Relaxed structures: Fm-3m Rh2P(100) on Fm-3m TbAs(100)

9 cells of Rh2P(100) on 8 of TbAs(100), with [01-1] along [001]; the film is strained by −0.1% and −0.1% in the plane and +0.2% along its normal. The learned potential PET-MAD placed the film on the substrate, for up to three pairs of terminations. DFT then relaxed up to 6 Å on each side of the interface, with the rest of the substrate held and the rest of the film rigid, and the same atoms of each slab alone.

The interface (32 As, 45 P, 90 Rh and 32 Tb atoms), relaxed in r2SCAN+rVV10:
199
Lattice="8.2364 8.2364 0 -8.2364 8.2364 0 0 0 38.4" pbc="T T F"
As -0.001 0.005 7.591
As -4.119 4.123 7.591
As -0.001 4.123 7.591
As 4.117 4.123 7.591
As -4.119 8.241 7.591
As -0.001 8.241 7.591
As 4.117 8.241 7.591
As -0.001 12.359 7.591
Tb -2.062 2.065 7.731
Tb 2.056 2.065 7.731
Tb -6.18 6.183 7.731
Tb -2.062 6.183 7.731
Tb 2.056 6.183 7.731
Tb 6.174 6.183 7.731
Tb -2.062 10.301 7.731
Tb 2.056 10.301 7.731
Tb 0 0.003 10.524
Tb -4.119 4.122 10.524
Tb 0 4.122 10.524
Tb 4.118 4.122 10.524
Tb -4.119 8.24 10.524
Tb 0 8.24 10.524
Tb 4.118 8.24 10.524
Tb 0 12.358 10.524
As -2.062 2.062 10.553
As 2.056 2.062 10.553
As -6.18 6.181 10.553
As -2.062 6.181 10.553
As 2.056 6.181 10.553
As 6.175 6.181 10.553
As -2.062 10.299 10.553
As 2.056 10.299 10.553
Tb -2.06 2.06 13.38
As -4.131 4.132 13.415
As 0.016 4.136 13.437
As 4.102 4.136 13.437
Tb -6.178 6.179 13.433
Tb 2.059 6.179 13.402
As -8.224 8.226 13.415
As -4.131 8.225 13.415
As 0.016 8.221 13.437
As 4.102 8.222 13.437
Tb -2.059 10.297 13.38
As 0.012 12.369 13.415
Tb 2.059 2.077 13.459
Tb -2.043 6.178 13.459
Tb 6.161 6.179 13.459
Tb 2.059 10.28 13.459
As -2.057 10.294 16.157
As 6.176 10.294 16.157
Tb -0.047 0.049 16.26
Tb -0.095 4.021 16.346
Tb -4.071 4.07 16.259
Tb -4.068 8.284 16.259
Tb -0.094 8.329 16.346
Tb 4.213 8.329 16.347
Tb -4.021 12.258 16.346
Tb -0.047 12.307 16.259
As -2.077 6.175 16.432
As -6.176 10.276 16.431
As 2.059 10.311 16.432
As -2.041 14.413 16.432
As -6.177 6.177 16.768
As 2.059 6.171 17.018
Rh 0.723 2.054 18.601
Rh -2.053 4.835 18.6
Rh -2.055 7.51 18.602
Rh 6.169 7.511 18.602
Rh -4.839 10.295 18.601
Rh -2.06 10.291 18.565
Rh 0.72 10.28 18.601
Rh 3.397 10.283 18.602
Rh 6.179 10.291 18.565
Rh -2.061 13.072 18.6
Rh 0.743 4.851 18.759
Rh 3.377 4.853 18.759
Rh -4.854 7.498 18.759
Rh 0.741 7.485 18.758
Rh 3.375 7.487 18.758
Rh 0.737 13.073 18.761
Rh 3.389 13.081 18.76
Rh 0.727 15.726 18.759
P -3.419 8.929 19.897
P 7.536 8.929 19.896
P -0.7 11.647 19.896
P 4.819 11.647 19.897
P 2.059 3.394 20.018
P -0.716 6.17 20.017
P 4.835 6.17 20.017
P 2.059 8.945 20.017
P 2.06 14.407 20.196
Rh -2.059 10.288 21.34
Rh 6.178 10.288 21.34
Rh 0.672 2.042 21.352
Rh -2.068 4.782 21.352
Rh 0.678 4.789 21.425
Rh 3.441 4.788 21.425
Rh -4.783 7.563 21.429
Rh -2.068 7.557 21.353
Rh 0.679 7.551 21.425
Rh 3.441 7.55 21.425
Rh 6.187 7.557 21.352
Rh -4.79 10.278 21.352
Rh 0.672 10.298 21.352
Rh 3.446 10.297 21.352
Rh -2.049 13.019 21.352
Rh 0.666 13.013 21.43
Rh 3.453 13.013 21.43
Rh 0.666 15.8 21.429
P -0.7 3.41 22.75
P -3.411 6.17 22.763
P 2.06 6.17 22.77
P -6.177 8.936 22.764
P -0.699 8.928 22.75
P 4.819 8.928 22.75
P -3.418 11.647 22.75
P 2.06 11.639 22.763
P -0.707 14.406 22.763
Rh 0.687 2.051 24.127
Rh -2.059 4.797 24.127
Rh 0.687 4.797 24.127
Rh 3.432 4.797 24.127
Rh -4.804 7.542 24.127
Rh -2.058 7.542 24.127
Rh 0.687 7.542 24.127
Rh 3.432 7.542 24.127
Rh 6.178 7.542 24.127
Rh -4.804 10.288 24.127
Rh -2.059 10.288 24.127
Rh 0.687 10.288 24.127
Rh 3.432 10.288 24.127
Rh 6.178 10.288 24.127
Rh -2.059 13.033 24.127
Rh 0.687 13.033 24.127
Rh 3.432 13.033 24.127
Rh 0.687 15.779 24.127
P 2.06 3.424 25.504
P -0.686 6.17 25.504
P 4.805 6.169 25.504
P -3.431 8.915 25.504
P 2.06 8.915 25.504
P 7.551 8.915 25.504
P -0.686 11.661 25.504
P 4.805 11.66 25.504
P 2.06 14.406 25.504
Rh 0.686 2.049 26.867
Rh -2.059 4.795 26.867
Rh 0.687 4.795 26.866
Rh 3.432 4.795 26.867
Rh -4.805 7.54 26.867
Rh -2.059 7.541 26.866
Rh 0.686 7.54 26.867
Rh 3.432 7.541 26.866
Rh 6.177 7.54 26.867
Rh -4.804 10.286 26.866
Rh -2.059 10.286 26.867
Rh 0.687 10.286 26.866
Rh 3.432 10.286 26.867
Rh 6.178 10.286 26.866
Rh -2.059 13.032 26.866
Rh 0.686 13.031 26.867
Rh 3.432 13.032 26.866
Rh 0.687 15.777 26.866
P -0.686 3.424 28.23
P -3.431 6.169 28.23
P 2.06 6.169 28.23
P -6.177 8.915 28.23
P -0.686 8.915 28.23
P 4.805 8.915 28.23
P -3.431 11.66 28.23
P 2.06 11.66 28.23
P -0.686 14.405 28.23
Rh 0.688 2.051 29.615
Rh -2.057 4.797 29.615
Rh 0.687 4.796 29.616
Rh 3.434 4.797 29.615
Rh -4.803 7.542 29.615
Rh -2.058 7.541 29.616
Rh 0.688 7.542 29.615
Rh 3.432 7.541 29.616
Rh 6.179 7.542 29.615
Rh -4.804 10.287 29.616
Rh -2.057 10.288 29.615
Rh 0.687 10.287 29.616
Rh 3.434 10.288 29.615
Rh 6.178 10.287 29.616
Rh -2.058 13.032 29.616
Rh 0.688 13.033 29.615
Rh 3.432 13.032 29.616
Rh 0.687 15.778 29.616
P 2.061 3.424 30.826
P -0.684 6.169 30.826
P 4.806 6.169 30.826
P -3.43 8.915 30.826
P 2.061 8.915 30.826
P 7.552 8.915 30.826
P -0.684 11.66 30.826
P 4.806 11.66 30.826
P 2.061 14.406 30.826

The strained slab of Fm-3m Rh2P(100) alone (45 P and 90 Rh atoms), relaxed in r2SCAN+rVV10:
135
Lattice="8.2364 8.2364 0 -8.2364 8.2364 0 0 0 25.6" pbc="T T F"
Rh -4.742 4.742 6.742
Rh -2.009 4.856 6.74
Rh -4.851 7.479 6.741
Rh -2.117 7.593 6.742
Rh 0.688 2.049 6.758
Rh -1.943 2.216 6.751
Rh 3.88 4.488 6.772
Rh 1.054 4.995 6.759
Rh 3.127 7.097 6.774
Rh 0.522 7.656 6.751
Rh 5.734 7.847 6.772
Rh 3.634 9.923 6.759
Rh -4.918 10.121 6.751
Rh 0.688 10.285 6.758
Rh -2.257 10.648 6.759
Rh 0.853 12.913 6.752
Rh -1.749 13.474 6.774
Rh 0.32 15.573 6.759
P 2.085 3.41 7.99
P -0.674 6.151 7.979
P -3.414 8.925 7.982
P 2.05 8.888 7.989
P 7.528 8.925 7.989
P 4.79 11.646 7.982
P -0.674 11.681 7.99
P 2.05 14.419 7.979
P 4.807 6.167 8.051
Rh 0.688 2.048 9.413
Rh -2.066 4.784 9.407
Rh 0.686 4.798 9.404
Rh 3.433 4.785 9.41
Rh -4.795 7.549 9.407
Rh -2.049 7.53 9.407
Rh 0.686 7.536 9.413
Rh 3.424 7.54 9.411
Rh 6.18 7.548 9.41
Rh -4.8 10.284 9.413
Rh -2.061 10.282 9.404
Rh 0.688 10.284 9.412
Rh 3.437 10.287 9.405
Rh 6.176 10.285 9.413
Rh -2.048 13.029 9.41
Rh 0.69 13.033 9.413
Rh 3.425 13.039 9.407
Rh 0.69 15.771 9.404
P -0.685 3.423 10.772
P -3.43 6.166 10.768
P 2.057 6.163 10.78
P -6.176 8.909 10.772
P -0.687 8.911 10.772
P 4.803 8.915 10.781
P -3.427 11.653 10.781
P 2.063 11.657 10.772
P -0.681 14.405 10.78
Rh 0.688 2.047 12.139
Rh -2.058 4.793 12.139
Rh 0.688 4.793 12.139
Rh 3.433 4.793 12.139
Rh -4.803 7.538 12.139
Rh -2.058 7.538 12.139
Rh 0.688 7.538 12.139
Rh 3.433 7.538 12.139
Rh 6.179 7.538 12.139
Rh -4.803 10.284 12.139
Rh -2.058 10.284 12.139
Rh 0.688 10.284 12.139
Rh 3.433 10.284 12.139
Rh 6.179 10.284 12.139
Rh -2.058 13.029 12.139
Rh 0.688 13.029 12.139
Rh 3.433 13.029 12.139
Rh 0.688 15.775 12.139
P 2.061 3.42 13.516
P -0.685 6.165 13.516
P 4.806 6.165 13.516
P -3.43 8.911 13.516
P 2.061 8.911 13.516
P 7.551 8.911 13.516
P -0.685 11.656 13.516
P 4.806 11.656 13.516
P 2.061 14.402 13.516
Rh 0.687 2.045 14.878
Rh -2.058 4.791 14.878
Rh 0.688 4.791 14.877
Rh 3.433 4.791 14.878
Rh -4.804 7.536 14.878
Rh -2.058 7.537 14.877
Rh 0.687 7.536 14.878
Rh 3.433 7.537 14.877
Rh 6.178 7.536 14.878
Rh -4.803 10.282 14.877
Rh -2.058 10.282 14.878
Rh 0.688 10.282 14.877
Rh 3.433 10.282 14.878
Rh 6.179 10.282 14.877
Rh -2.058 13.027 14.877
Rh 0.687 13.027 14.878
Rh 3.433 13.027 14.877
Rh 0.688 15.773 14.877
P -0.685 3.419 16.242
P -3.43 6.165 16.242
P 2.061 6.165 16.242
P -6.176 8.91 16.242
P -0.685 8.91 16.242
P 4.806 8.91 16.242
P -3.43 11.656 16.242
P 2.061 11.656 16.242
P -0.685 14.401 16.242
Rh 0.689 2.047 17.627
Rh -2.056 4.793 17.627
Rh 0.688 4.792 17.627
Rh 3.435 4.793 17.627
Rh -4.802 7.538 17.627
Rh -2.058 7.537 17.627
Rh 0.689 7.538 17.627
Rh 3.433 7.537 17.627
Rh 6.18 7.538 17.627
Rh -4.803 10.283 17.627
Rh -2.056 10.284 17.627
Rh 0.688 10.283 17.627
Rh 3.435 10.284 17.627
Rh 6.179 10.283 17.627
Rh -2.058 13.028 17.627
Rh 0.689 13.029 17.627
Rh 3.433 13.028 17.627
Rh 0.688 15.773 17.627
P 2.062 3.42 18.838
P -0.684 6.165 18.838
P 4.807 6.165 18.838
P -3.429 8.911 18.838
P 2.062 8.911 18.838
P 7.553 8.911 18.838
P -0.684 11.656 18.838
P 4.807 11.656 18.838
P 2.062 14.402 18.838
